Relaxed structures: Mg3Sc2Ru

In Mg3Sc2Ru, one Mg atom in 27 (next to 12 Mg) was replaced by Li, Ca or Cd. All runs used one cell of 54 atoms, in which the atoms and the lattice relaxed.

Mg3Sc2Ru (P4/mmm), relaxed in PBEsol:
{"group": "P4/mmm", "cell": {"a": 3.189, "c": 12.195}, "sites": [["Mg", "1a", 0, 0, 0], ["Mg", "2h", 0.5, 0.5, 0.179], ["Ru", "1d", 0.5, 0.5, 0.5], ["Sc", "2g", 0, 0, 0.3749]]}

Mg3Sc2Ru (P4/mmm), relaxed in r2SCAN+rVV10:
{"group": "P4/mmm", "cell": {"a": 3.238, "c": 11.868}, "sites": [["Mg", "1a", 0, 0, 0], ["Mg", "2h", 0.5, 0.5, 0.1748], ["Ru", "1d", 0.5, 0.5, 0.5], ["Sc", "2g", 0, 0, 0.3721]]}

Mg3Sc2Ru (P4/mmm), relaxed in HSE06:
{"group": "P4/mmm", "cell": {"a": 3.228, "c": 12.157}, "sites": [["Mg", "1a", 0, 0, 0], ["Mg", "2h", 0.5, 0.5, 0.1766], ["Ru", "1d", 0.5, 0.5, 0.5], ["Sc", "2g", 0, 0, 0.3751]]}

Mg3Sc2Ru (P4/mmm), relaxed in HSE12s:
{"group": "P4/mmm", "cell": {"a": 3.227, "c": 12.188}, "sites": [["Mg", "1a", 0, 0, 0], ["Mg", "2h", 0.5, 0.5, 0.177], ["Ru", "1d", 0.5, 0.5, 0.5], ["Sc", "2g", 0, 0, 0.3756]]}

Li substituting for Mg (next to 12 Mg) in Mg3Sc2Ru (P4/mmm), 1 in 27, relaxed in r2SCAN:
{"group": "P4/mmm", "cell": {"a": 9.713, "c": 11.961}, "sites": [["Li", "1a", 0, 0, 0], ["Mg", "2h", 0.5, 0.5, 0.1751], ["Mg", "4j", 0.3333, 0.3333, 0], ["Mg", "4l", 0, 0.3345, 0], ["Mg", "8r", 0.1651, 0.1651, 0.1734], ["Mg", "8t", 0.167, 0.5, 0.1755], ["Ru", "1d", 0.5, 0.5, 0.5], ["Ru", "4k", 0.1667, 0.1667, 0.5], ["Ru", "4o", 0.1666, 0.5, 0.5], ["Sc", "2g", 0, 0, 0.3726], ["Sc", "8r", 0.3333, 0.3333, 0.3727], ["Sc", "8s", 0, 0.333, 0.3727]]}

Li substituting for Mg (next to 12 Mg) in Mg3Sc2Ru (P4/mmm), 1 in 27, relaxed in PBEsol:
{"group": "P4/mmm", "cell": {"a": 9.57, "c": 12.149}, "sites": [["Li", "1a", 0, 0, 0], ["Mg", "2h", 0.5, 0.5, 0.1786], ["Mg", "4j", 0.333, 0.333, 0], ["Mg", "4l", 0, 0.3332, 0], ["Mg", "8r", 0.1655, 0.1655, 0.1774], ["Mg", "8t", 0.1668, 0.5, 0.1788], ["Ru", "1d", 0.5, 0.5, 0.5], ["Ru", "4k", 0.1667, 0.1667, 0.5], ["Ru", "4o", 0.1666, 0.5, 0.5], ["Sc", "2g", 0, 0, 0.3744], ["Sc", "8r", 0.3333, 0.3333, 0.3745], ["Sc", "8s", 0, 0.3332, 0.3746]]}

Li substituting for Mg (next to 12 Mg) in Mg3Sc2Ru (P4/mmm), 1 in 27, relaxed in r2SCAN+rVV10:
{"group": "P4/mmm", "cell": {"a": 9.69, "c": 11.922}, "sites": [["Li", "1a", 0, 0, 0], ["Mg", "2h", 0.5, 0.5, 0.1753], ["Mg", "4j", 0.3333, 0.3333, 0], ["Mg", "4l", 0, 0.3344, 0], ["Mg", "8r", 0.1651, 0.1651, 0.1735], ["Mg", "8t", 0.167, 0.5, 0.1756], ["Ru", "1d", 0.5, 0.5, 0.5], ["Ru", "4k", 0.1667, 0.1667, 0.5], ["Ru", "4o", 0.1666, 0.5, 0.5], ["Sc", "2g", 0, 0, 0.3724], ["Sc", "8r", 0.3333, 0.3333, 0.3724], ["Sc", "8s", 0, 0.333, 0.3724]]}

Li substituting for Mg (next to 12 Mg) in Mg3Sc2Ru (P4/mmm), 1 in 27, relaxed in HSE06:
{"group": "P4/mmm", "cell": {"a": 9.677, "c": 12.15}, "sites": [["Li", "1a", 0, 0, 0], ["Mg", "2h", 0.5, 0.5, 0.1762], ["Mg", "4j", 0.3329, 0.3329, 0], ["Mg", "4l", 0, 0.3342, 0], ["Mg", "8r", 0.1653, 0.1653, 0.1751], ["Mg", "8t", 0.1669, 0.5, 0.1769], ["Ru", "1d", 0.5, 0.5, 0.5], ["Ru", "4k", 0.1667, 0.1667, 0.5], ["Ru", "4o", 0.1666, 0.5, 0.5], ["Sc", "2g", 0, 0, 0.3748], ["Sc", "8r", 0.3333, 0.3333, 0.375], ["Sc", "8s", 0, 0.3331, 0.3751]]}

Li substituting for Mg (next to 12 Mg) in Mg3Sc2Ru (P4/mmm), 1 in 27, relaxed in HSE12s:
{"group": "P4/mmm", "cell": {"a": 9.671, "c": 12.199}, "sites": [["Li", "1a", 0, 0, 0], ["Mg", "2h", 0.5, 0.5, 0.1769], ["Mg", "4j", 0.3329, 0.3329, 0], ["Mg", "4l", 0, 0.334, 0], ["Mg", "8r", 0.1654, 0.1654, 0.1759], ["Mg", "8t", 0.1669, 0.5, 0.1775], ["Ru", "1d", 0.5, 0.5, 0.5], ["Ru", "4k", 0.1667, 0.1667, 0.5], ["Ru", "4o", 0.1666, 0.5, 0.5], ["Sc", "2g", 0, 0, 0.3755], ["Sc", "8r", 0.3333, 0.3333, 0.3757], ["Sc", "8s", 0, 0.3332, 0.3758]]}

Ca substituting for Mg (next to 12 Mg) in Mg3Sc2Ru (P4/mmm), 1 in 27, relaxed in r2SCAN:
{"group": "P4/mmm", "cell": {"a": 9.674, "c": 12.322}, "sites": [["Ca", "1a", 0, 0, 0], ["Mg", "2h", 0.5, 0.5, 0.1759], ["Mg", "4j", 0.3306, 0.3306, 0], ["Mg", "4l", 0, 0.3406, 0], ["Mg", "8r", 0.1706, 0.1706, 0.1833], ["Mg", "8t", 0.1684, 0.5, 0.1793], ["Ru", "1d", 0.5, 0.5, 0.5], ["Ru", "4k", 0.1668, 0.1668, 0.5], ["Ru", "4o", 0.1666, 0.5, 0.5], ["Sc", "2g", 0, 0, 0.3749], ["Sc", "8r", 0.3339, 0.3339, 0.376], ["Sc", "8s", 0, 0.3339, 0.3761]]}

Ca substituting for Mg (next to 12 Mg) in Mg3Sc2Ru (P4/mmm), 1 in 27, relaxed in PBEsol:
{"group": "P4/mmm", "cell": {"a": 9.571, "c": 12.339}, "sites": [["Ca", "1a", 0, 0, 0], ["Mg", "2h", 0.5, 0.5, 0.1787], ["Mg", "4j", 0.3304, 0.3304, 0], ["Mg", "4l", 0, 0.3403, 0], ["Mg", "8r", 0.1699, 0.1699, 0.1848], ["Mg", "8t", 0.1684, 0.5, 0.1814], ["Ru", "1d", 0.5, 0.5, 0.5], ["Ru", "4k", 0.1667, 0.1667, 0.5], ["Ru", "4o", 0.1666, 0.5, 0.5], ["Sc", "2g", 0, 0, 0.3756], ["Sc", "8r", 0.3339, 0.3339, 0.3765], ["Sc", "8s", 0, 0.3338, 0.3767]]}

Ca substituting for Mg (next to 12 Mg) in Mg3Sc2Ru (P4/mmm), 1 in 27, relaxed in r2SCAN+rVV10:
{"group": "P4/mmm", "cell": {"a": 9.652, "c": 12.277}, "sites": [["Ca", "1a", 0, 0, 0], ["Mg", "2h", 0.5, 0.5, 0.176], ["Mg", "4j", 0.3305, 0.3305, 0], ["Mg", "4l", 0, 0.3405, 0], ["Mg", "8r", 0.1706, 0.1706, 0.1834], ["Mg", "8t", 0.1684, 0.5, 0.1794], ["Ru", "1d", 0.5, 0.5, 0.5], ["Ru", "4k", 0.1668, 0.1668, 0.5], ["Ru", "4o", 0.1667, 0.5, 0.5], ["Sc", "2g", 0, 0, 0.3746], ["Sc", "8r", 0.3339, 0.3339, 0.3757], ["Sc", "8s", 0, 0.3339, 0.3758]]}

Ca substituting for Mg (next to 12 Mg) in Mg3Sc2Ru (P4/mmm), 1 in 27, relaxed in HSE06:
{"group": "P4/mmm", "cell": {"a": 9.67, "c": 12.394}, "sites": [["Ca", "1a", 0, 0, 0], ["Mg", "2h", 0.5, 0.5, 0.1764], ["Mg", "4j", 0.3302, 0.3302, 0], ["Mg", "4l", 0, 0.341, 0], ["Mg", "8r", 0.1702, 0.1702, 0.1839], ["Mg", "8t", 0.1686, 0.5, 0.1799], ["Ru", "1d", 0.5, 0.5, 0.5], ["Ru", "4k", 0.1667, 0.1667, 0.5], ["Ru", "4o", 0.1667, 0.5, 0.5], ["Sc", "2g", 0, 0, 0.3763], ["Sc", "8r", 0.3338, 0.3338, 0.3774], ["Sc", "8s", 0, 0.3339, 0.3775]]}

Ca substituting for Mg (next to 12 Mg) in Mg3Sc2Ru (P4/mmm), 1 in 27, relaxed in HSE12s:
{"group": "P4/mmm", "cell": {"a": 9.679, "c": 12.383}, "sites": [["Ca", "1a", 0, 0, 0], ["Mg", "2h", 0.5, 0.5, 0.1765], ["Mg", "4j", 0.3304, 0.3304, 0], ["Mg", "4l", 0, 0.341, 0], ["Mg", "8r", 0.1703, 0.1703, 0.184], ["Mg", "8t", 0.1685, 0.5, 0.18], ["Ru", "1d", 0.5, 0.5, 0.5], ["Ru", "4k", 0.1667, 0.1667, 0.5], ["Ru", "4o", 0.1667, 0.5, 0.5], ["Sc", "2g", 0, 0, 0.3765], ["Sc", "8r", 0.3338, 0.3338, 0.3776], ["Sc", "8s", 0, 0.3339, 0.3778]]}

Cd substituting for Mg (next to 12 Mg) in Mg3Sc2Ru (P4/mmm), 1 in 27, relaxed in r2SCAN:
{"group": "P4/mmm", "cell": {"a": 9.736, "c": 11.863}, "sites": [["Cd", "1a", 0, 0, 0], ["Mg", "2h", 0.5, 0.5, 0.1751], ["Mg", "4j", 0.3341, 0.3341, 0], ["Mg", "4l", 0, 0.333, 0], ["Mg", "8r", 0.1654, 0.1654, 0.1723], ["Mg", "8t", 0.1664, 0.5, 0.1739], ["Ru", "1d", 0.5, 0.5, 0.5], ["Ru", "4k", 0.1667, 0.1667, 0.5], ["Ru", "4o", 0.1666, 0.5, 0.5], ["Sc", "2g", 0, 0, 0.3724], ["Sc", "8r", 0.3331, 0.3331, 0.3718], ["Sc", "8s", 0, 0.3331, 0.3718]]}

Cd substituting for Mg (next to 12 Mg) in Mg3Sc2Ru (P4/mmm), 1 in 27, relaxed in PBEsol:
{"group": "P4/mmm", "cell": {"a": 9.57, "c": 12.131}, "sites": [["Cd", "1a", 0, 0, 0], ["Mg", "2h", 0.5, 0.5, 0.1791], ["Mg", "4j", 0.3341, 0.3341, 0], ["Mg", "4l", 0, 0.3311, 0], ["Mg", "8r", 0.1654, 0.1654, 0.1769], ["Mg", "8t", 0.166, 0.5, 0.1779], ["Ru", "1d", 0.5, 0.5, 0.5], ["Ru", "4k", 0.1667, 0.1667, 0.5], ["Ru", "4o", 0.1667, 0.5, 0.5], ["Sc", "2g", 0, 0, 0.3748], ["Sc", "8r", 0.3332, 0.3332, 0.3743], ["Sc", "8s", 0, 0.3331, 0.3742]]}

Cd substituting for Mg (next to 12 Mg) in Mg3Sc2Ru (P4/mmm), 1 in 27, relaxed in r2SCAN+rVV10:
{"group": "P4/mmm", "cell": {"a": 9.714, "c": 11.816}, "sites": [["Cd", "1a", 0, 0, 0], ["Mg", "2h", 0.5, 0.5, 0.1752], ["Mg", "4j", 0.3341, 0.3341, 0], ["Mg", "4l", 0, 0.333, 0], ["Mg", "8r", 0.1653, 0.1653, 0.1724], ["Mg", "8t", 0.1664, 0.5, 0.1739], ["Ru", "1d", 0.5, 0.5, 0.5], ["Ru", "4k", 0.1667, 0.1667, 0.5], ["Ru", "4o", 0.1666, 0.5, 0.5], ["Sc", "2g", 0, 0, 0.3721], ["Sc", "8r", 0.3331, 0.3331, 0.3715], ["Sc", "8s", 0, 0.3331, 0.3715]]}

Cd substituting for Mg (next to 12 Mg) in Mg3Sc2Ru (P4/mmm), 1 in 27, relaxed in HSE06:
{"group": "P4/mmm", "cell": {"a": 9.693, "c": 12.082}, "sites": [["Cd", "1a", 0, 0, 0], ["Mg", "2h", 0.5, 0.5, 0.1767], ["Mg", "4j", 0.3342, 0.3342, 0], ["Mg", "4l", 0, 0.3323, 0], ["Mg", "8r", 0.1659, 0.1659, 0.1744], ["Mg", "8t", 0.1664, 0.5, 0.1754], ["Ru", "1d", 0.5, 0.5, 0.5], ["Ru", "4k", 0.1667, 0.1667, 0.5], ["Ru", "4o", 0.1666, 0.5, 0.5], ["Sc", "2g", 0, 0, 0.3749], ["Sc", "8r", 0.3332, 0.3332, 0.3744], ["Sc", "8s", 0, 0.3331, 0.3744]]}

Cd substituting for Mg (next to 12 Mg) in Mg3Sc2Ru (P4/mmm), 1 in 27, relaxed in HSE12s:
{"group": "P4/mmm", "cell": {"a": 9.688, "c": 12.125}, "sites": [["Cd", "1a", 0, 0, 0], ["Mg", "2h", 0.5, 0.5, 0.1771], ["Mg", "4j", 0.3341, 0.3341, 0], ["Mg", "4l", 0, 0.3323, 0], ["Mg", "8r", 0.166, 0.166, 0.1752], ["Mg", "8t", 0.1663, 0.5, 0.176], ["Ru", "1d", 0.5, 0.5, 0.5], ["Ru", "4k", 0.1667, 0.1667, 0.5], ["Ru", "4o", 0.1667, 0.5, 0.5], ["Sc", "2g", 0, 0, 0.3755], ["Sc", "8r", 0.3332, 0.3332, 0.375], ["Sc", "8s", 0, 0.3331, 0.375]]}
